Relaxed crystal structures

Li4Sn3O8 (P4132), relaxed in r2SCAN:
{"group": "P4_132", "cell": {"a": 8.655}, "sites": [["Li", "4b", 0.875, 0.875, 0.875], ["Li", "12d", 0.125, 0.1303, 0.3803], ["Sn", "12d", 0.125, 0.8593, 0.1093], ["O", "8c", 0.1093, 0.1093, 0.1093], ["O", "24e", 0.1263, 0.8911, 0.8744]]}

TiSn5O12 (Cmmm), relaxed in r2SCAN:
{"group": "Cmmm", "cell": {"a": 6.686, "b": 6.696, "c": 9.497}, "sites": [["Ti", "2a", 0, 0, 0], ["Sn", "2c", 0.5, 0, 0.5], ["Sn", "4k", 0, 0, 0.33], ["Sn", "4l", 0, 0.5, 0.1629], ["O", "4g", 0.2972, 0, 0], ["O", "4j", 0, 0.194, 0.5], ["O", "8o", 0.3058, 0, 0.3312], ["O", "8n", 0, 0.1908, 0.1583]]}
